Relaxed structures: F-43m AlSb(111)A on F-43m InP(111)B

4 cells of AlSb(111)A on 4 of InP(111)B, with [01-1] along [10-1]; the film is strained by −4.5% and −4.5% in the plane and +2.6% along its normal. The learned potential PET-MAD placed the film on the substrate, for up to three pairs of terminations. DFT then relaxed up to 6 Å on each side of the interface, with the rest of the substrate held and the rest of the film rigid, and the same atoms of each slab alone.

The interface (28 Al, 28 In, 28 P and 28 Sb atoms), relaxed in r2SCAN+rVV10:
112
Lattice="8.3241 0 0 -4.162 7.2089 0 0 0 60.48" pbc="T T F"
In 4.173 2.575 6.683
In -2.222 5.916 6.682
In 2.248 5.921 6.681
P 0.015 0.289 6.798
P -1.818 3.456 6.798
P 1.844 3.461 6.794
P 0.013 7.205 6.866
In 0.009 0.018 9.386
In -2.058 3.595 9.386
In 2.071 3.595 9.383
In 0.01 7.208 9.476
P 2.083 1.206 10.274
P 6.259 1.204 10.275
P 0.007 4.796 10.274
P 4.169 4.805 10.255
In 2.081 1.202 12.815
In 6.243 1.202 12.815
In 0 4.806 12.815
In 4.162 4.806 12.815
P 0 2.403 13.664
P 4.162 2.403 13.664
P -2.081 6.007 13.664
P 2.081 6.007 13.664
In 0 2.403 16.213
In 4.162 2.403 16.213
In -2.081 6.007 16.213
In 2.081 6.007 16.213
P 0 0 17.062
P 4.162 0 17.062
P -2.081 3.604 17.062
P 2.081 3.604 17.062
In 0 0 19.611
In 4.162 0 19.611
In -2.081 3.604 19.611
In 2.081 3.604 19.611
P 2.081 1.202 20.461
P 6.243 1.202 20.461
P 0 4.806 20.461
P 4.162 4.806 20.461
In 2.081 1.202 23.009
In 6.243 1.202 23.009
In 0 4.806 23.009
In 4.162 4.806 23.009
P -0.006 2.398 23.852
P 4.168 2.399 23.853
P -2.081 6.006 23.873
P 2.081 6.013 23.852
In -0.029 2.392 26.4
In 4.161 2.394 26.4
In -2.097 6.007 26.428
In 2.068 6.023 26.399
P 2.065 3.603 27.155
P 6.229 3.601 27.288
P -0.012 7.207 27.288
P 4.148 7.207 27.295
Al 4.152 0.012 29.649
Al 6.215 3.585 29.649
In 2.03 3.618 29.671
Al 4.149 7.2 29.658
Sb 2.068 1.115 30.717
Sb 6.233 1.192 30.668
Sb 4.216 4.836 30.718
Sb -0.134 4.868 30.723
Al 6.211 1.198 33.327
Al 2.049 1.193 33.356
Al -0.046 4.811 33.362
Al 4.134 4.805 33.357
Sb -0.037 2.4 34.337
Sb 4.133 2.398 34.339
Sb 2.046 6.008 34.337
Sb -2.121 6.008 34.367
Al -0.045 2.407 36.998
Al 4.117 2.407 36.998
Al -2.126 6.011 36.998
Al 2.036 6.011 36.998
Sb 4.117 0.004 37.992
Sb 8.279 0.004 37.992
Sb 2.036 3.608 37.992
Sb 6.198 3.608 37.992
Al 4.117 0.004 40.65
Al 8.279 0.004 40.65
Al 2.036 3.608 40.65
Al 6.198 3.608 40.65
Sb 2.036 1.206 41.644
Sb 6.198 1.206 41.644
Sb -0.045 4.81 41.644
Sb 4.117 4.81 41.644
Al 2.036 1.206 44.302
Al 6.198 1.206 44.302
Al -0.045 4.81 44.302
Al 4.117 4.81 44.302
Sb -0.045 2.407 45.296
Sb 4.117 2.407 45.296
Sb -2.126 6.011 45.296
Sb 2.036 6.011 45.296
Al -0.045 2.407 47.954
Al 4.117 2.407 47.954
Al -2.126 6.011 47.954
Al 2.036 6.011 47.954
Sb 6.199 3.61 48.723
Sb 4.115 0.005 49.017
Sb 8.281 0.005 49.018
Sb 2.035 3.606 49.016
Al 6.205 3.633 51.242
Al 0.113 0.102 51.737
Al 3.955 0.095 51.736
Al 2.027 3.433 51.734
Sb 6.195 1.253 52.558
Sb -0.076 4.798 52.604
Sb 4.144 4.796 52.574
Sb 2.035 1.214 53.073
Al 6.184 3.602 53.81

The strained slab of F-43m AlSb(111)A alone (28 Al and 28 Sb atoms), relaxed in r2SCAN+rVV10:
56
Lattice="8.3241 0 0 -4.162 7.2089 0 0 0 38.4" pbc="T T F"
Sb 2.025 1.582 7.599
Sb 0.387 4.555 7.593
Sb 3.78 4.624 7.6
Sb 6.16 1.223 7.697
Al -2.093 3.849 7.669
Al -4.062 7.124 7.666
Al -0.241 7.056 7.669
Al 2.038 1.207 10.277
Al -0.018 4.79 10.268
Al 4.113 4.802 10.277
Al 6.194 1.204 10.401
Sb -0.026 2.406 11.343
Sb 4.096 2.416 11.344
Sb -2.112 6 11.299
Sb 2.042 5.99 11.343
Al -0.05 2.399 13.985
Al 4.112 2.399 13.985
Al -2.131 6.003 13.985
Al 2.031 6.003 13.985
Sb 2.03 3.6 14.979
Sb 6.192 3.6 14.979
Sb -0.051 7.205 14.979
Sb 4.111 7.205 14.979
Al 2.031 3.601 17.637
Al 6.193 3.601 17.637
Al -0.05 7.205 17.637
Al 4.112 7.205 17.637
Sb 2.03 1.198 18.631
Sb 6.192 1.198 18.631
Sb -0.051 4.802 18.631
Sb 4.111 4.802 18.631
Al 2.031 1.198 21.289
Al 6.193 1.198 21.289
Al -0.05 4.802 21.289
Al 4.112 4.802 21.289
Sb -0.051 2.399 22.283
Sb 4.111 2.399 22.283
Sb -2.132 6.003 22.283
Sb 2.03 6.003 22.283
Al -0.05 2.399 24.941
Al 4.112 2.399 24.941
Al -2.131 6.003 24.941
Al 2.031 6.003 24.941
Sb 6.194 3.602 25.71
Sb 2.03 3.599 26.002
Sb -0.052 7.205 26.004
Sb 4.114 7.206 26.005
Al 6.2 3.625 28.229
Al 0.107 0.094 28.724
Al 3.949 0.087 28.723
Al 2.021 3.425 28.721
Sb 6.189 1.245 29.544
Sb -0.081 4.79 29.591
Sb 4.138 4.788 29.561
Sb 2.029 1.206 30.06
Al 6.179 3.594 30.797

The interface (28 Al, 28 In, 28 P and 28 Sb atoms), relaxed in r2SCAN+rVV10:
112
Lattice="8.3241 0 0 -4.162 7.2089 0 0 0 64" pbc="T T F"
P -2.079 6.01 7.638
In -2.077 3.839 9.206
In -3.952 7.098 9.212
In -0.203 7.091 9.213
P 6.247 1.202 9.796
In 2.088 3.614 10.097
P 2.087 1.191 10.387
P -0.014 4.817 10.386
P 4.189 4.822 10.388
In 6.242 1.203 12.576
In 2.081 1.203 12.912
In 0.002 4.806 12.912
In 4.161 4.806 12.913
P 0 2.403 13.672
P 4.162 2.403 13.672
P -2.081 6.007 13.672
P 2.081 6.007 13.672
In 0 2.403 16.221
In 4.162 2.403 16.221
In -2.081 6.007 16.221
In 2.081 6.007 16.221
P 0 0 17.07
P 4.162 0 17.07
P -2.081 3.604 17.07
P 2.081 3.604 17.07
In 0 0 19.619
In 4.162 0 19.619
In -2.081 3.604 19.619
In 2.081 3.604 19.619
P 2.081 1.202 20.469
P 6.243 1.202 20.469
P 0 4.806 20.469
P 4.162 4.806 20.469
In 2.081 1.202 23.017
In 6.243 1.202 23.017
In 0 4.806 23.017
In 4.162 4.806 23.017
P 0 2.403 23.867
P 4.162 2.403 23.867
P -2.081 6.007 23.867
P 2.081 6.007 23.867
In -0.008 2.4 26.425
In 4.155 2.404 26.388
In -2.094 6.012 26.426
In 2.076 6.011 26.425
P 4.154 0.017 27.253
P 8.316 0.001 27.296
P 2.09 3.596 27.252
P 6.221 3.597 27.253
In 4.149 0.114 29.791
In 2.166 3.547 29.791
In 6.13 3.547 29.791
In 8.311 0 29.852
P 2.066 1.198 30.726
P 6.234 1.198 30.728
P 4.149 4.809 30.727
Sb -0.013 4.805 30.803
Al 2.078 1.209 33.093
Al 6.216 1.203 33.095
Al 4.143 4.786 33.094
Al -0.025 4.806 33.396
Sb 4.147 2.398 34.129
Sb -0.016 2.343 34.171
Sb -2.158 6.038 34.173
Sb 2.112 6.029 34.171
Al -0.027 2.386 36.817
Al 4.134 2.398 36.797
Al -2.119 6.009 36.818
Al 2.064 6.008 36.817
Sb 2.053 3.6 37.807
Sb 6.215 3.6 37.807
Sb -0.028 7.204 37.807
Sb 4.134 7.204 37.807
Al 2.053 3.6 40.465
Al 6.215 3.6 40.465
Al -0.028 7.204 40.465
Al 4.134 7.204 40.465
Sb 2.053 1.197 41.459
Sb 6.215 1.197 41.459
Sb -0.028 4.801 41.459
Sb 4.134 4.801 41.459
Al 2.053 1.197 44.117
Al 6.215 1.197 44.117
Al -0.028 4.801 44.117
Al 4.134 4.801 44.117
Sb -0.028 2.398 45.111
Sb 4.134 2.398 45.111
Sb -2.109 6.003 45.111
Sb 2.053 6.003 45.111
Al -0.028 2.398 47.769
Al 4.134 2.398 47.769
Al -2.109 6.003 47.769
Al 2.053 6.003 47.769
Sb 2.053 3.6 48.763
Sb 6.215 3.6 48.763
Sb -0.028 7.204 48.763
Sb 4.134 7.204 48.763
Al 4.136 0.008 51.429
Al 8.288 0.003 51.43
Al 2.048 3.61 51.407
Al 6.215 3.599 51.429
Sb 2.049 1.202 52.431
Sb 6.214 1.203 52.411
Sb -0.036 4.814 52.435
Sb 4.137 4.806 52.43
Al 2.052 1.816 55.027
Al 0.498 4.504 55.027
Al 3.602 4.492 55.022
Al 6.21 1.203 55.07
Sb -0.102 2.365 56.373
Sb 4.2 2.358 56.378
Sb 2.057 6.088 56.368

The strained slab of F-43m AlSb(111)A alone (28 Al and 28 Sb atoms), relaxed in r2SCAN+rVV10:
56
Lattice="8.3241 0 0 -4.162 7.2089 0 0 0 38.4" pbc="T T F"
Sb -2.096 5.986 6.525
Al 2.068 0.756 8.478
Al -0.391 5.001 8.482
Al 4.516 4.998 8.48
Al 6.22 1.185 9.214
Sb 0.116 2.457 9.362
Sb 4.003 2.466 9.359
Sb 2.066 5.837 9.362
Sb -2.099 5.99 10.167
Al 0 2.401 12.147
Al 4.113 2.402 12.149
Al 2.058 5.965 12.147
Al -2.105 5.993 12.637
Sb 2.056 3.59 13.262
Sb 6.218 3.59 13.262
Sb -0.025 7.194 13.262
Sb 4.137 7.194 13.262
Al 2.057 3.59 15.92
Al 6.219 3.59 15.92
Al -0.024 7.194 15.92
Al 4.138 7.194 15.92
Sb 2.056 1.187 16.914
Sb 6.218 1.187 16.914
Sb -0.025 4.791 16.914
Sb 4.137 4.791 16.914
Al 2.057 1.187 19.572
Al 6.219 1.187 19.572
Al -0.024 4.791 19.572
Al 4.138 4.791 19.572
Sb -0.025 2.388 20.566
Sb 4.137 2.388 20.566
Sb -2.106 5.993 20.566
Sb 2.056 5.993 20.566
Al -0.024 2.388 23.224
Al 4.138 2.388 23.224
Al -2.105 5.993 23.224
Al 2.057 5.993 23.224
Sb 2.056 3.59 24.218
Sb 6.218 3.59 24.218
Sb -0.025 7.194 24.218
Sb 4.137 7.194 24.218
Al 2.051 3.6 26.862
Al 6.218 3.589 26.883
Al -0.023 7.207 26.884
Al 4.13 7.201 26.885
Sb 2.052 1.192 27.886
Sb 6.217 1.193 27.866
Sb -0.033 4.804 27.889
Sb 4.141 4.796 27.884
Al 6.213 1.192 30.524
Al 2.055 1.806 30.481
Al 0.501 4.494 30.482
Al 3.606 4.482 30.477
Sb 4.204 2.348 31.833
Sb -0.098 2.355 31.827
Sb 2.06 6.077 31.823

The interface (28 Al, 28 In, 28 P and 28 Sb atoms), relaxed in r2SCAN+rVV10:
112
Lattice="8.3241 0 0 -4.162 7.2089 0 0 0 64" pbc="T T F"
P -2.079 6.01 7.38
In -2.077 3.839 8.948
In -3.952 7.098 8.954
In -0.203 7.091 8.955
P 6.247 1.202 9.537
In 2.088 3.614 9.839
P 2.087 1.191 10.129
P -0.014 4.817 10.128
P 4.189 4.822 10.13
In 6.242 1.203 12.318
In 2.081 1.203 12.654
In 0.002 4.806 12.654
In 4.161 4.806 12.655
P 0 2.403 13.414
P 4.162 2.403 13.414
P -2.081 6.007 13.414
P 2.081 6.007 13.414
In 0 2.403 15.963
In 4.162 2.403 15.963
In -2.081 6.007 15.963
In 2.081 6.007 15.963
P 0 0 16.812
P 4.162 0 16.812
P -2.081 3.604 16.812
P 2.081 3.604 16.812
In 0 0 19.361
In 4.162 0 19.361
In -2.081 3.604 19.361
In 2.081 3.604 19.361
P 2.081 1.202 20.211
P 6.243 1.202 20.211
P 0 4.806 20.211
P 4.162 4.806 20.211
In 2.081 1.202 22.759
In 6.243 1.202 22.759
In 0 4.806 22.759
In 4.162 4.806 22.759
P 0 2.403 23.609
P 4.162 2.403 23.609
P -2.081 6.007 23.609
P 2.081 6.007 23.609
In -0.002 2.427 26.151
In 4.154 2.437 26.173
In -2.111 5.986 26.156
In 2.096 5.98 26.158
P 8.317 0.011 26.981
P -2.071 3.607 27.045
P -0.007 7.2 26.967
P 2.063 3.603 27.059
In 4.132 0.399 29.443
In 4.142 7.104 29.52
In -1.811 3.718 29.626
In 1.752 3.718 29.645
P 4.144 4.707 30.346
P 1.98 1.218 30.414
P 6.298 1.229 30.384
Al 6.261 1.148 32.746
Al 4.167 4.854 32.702
Al 2.023 1.122 32.78
Sb -1.803 5.801 33.534
Sb 1.821 5.818 33.534
Sb -0.006 2.663 33.555
Sb 4.153 2.392 33.652
Al -0.02 2.385 36.186
Al -2.087 5.974 36.158
Al 2.051 5.978 36.171
Al 4.145 2.38 36.284
Sb -0.016 7.163 37.248
Sb 4.151 7.174 37.199
Sb 2.051 3.588 37.253
Sb 6.245 3.589 37.253
Al 2.058 3.582 39.882
Al 6.22 3.582 39.882
Al -0.023 7.187 39.882
Al 4.139 7.187 39.882
Sb 2.057 1.179 40.877
Sb 6.219 1.179 40.877
Sb -0.024 4.784 40.877
Sb 4.138 4.784 40.877
Al 2.057 1.179 43.534
Al 6.22 1.179 43.534
Al -0.023 4.784 43.534
Al 4.139 4.784 43.534
Sb -0.024 2.381 44.529
Sb 4.138 2.381 44.529
Sb -2.105 5.985 44.529
Sb 2.057 5.985 44.529
Al -0.024 2.381 47.186
Al 4.139 2.381 47.186
Al -2.104 5.985 47.186
Al 2.057 5.985 47.186
Sb 2.057 3.582 48.181
Sb 6.219 3.582 48.181
Sb -0.024 7.187 48.181
Sb 4.138 7.187 48.181
Al 2.058 3.582 50.839
Al 6.22 3.582 50.839
Al -0.023 7.187 50.839
Al 4.139 7.187 50.839
Sb 4.14 4.785 51.607
Sb 2.056 1.18 51.901
Sb 6.222 1.181 51.903
Sb -0.024 4.782 51.9
Al 4.146 4.808 54.126
Al 1.895 1.27 54.62
Al 6.378 1.277 54.622
Al -0.033 4.608 54.618
Sb 4.135 2.429 55.442
Sb -2.135 5.973 55.488
Sb 2.084 5.972 55.459
Sb -0.025 2.389 55.957
Al 4.125 4.778 56.694
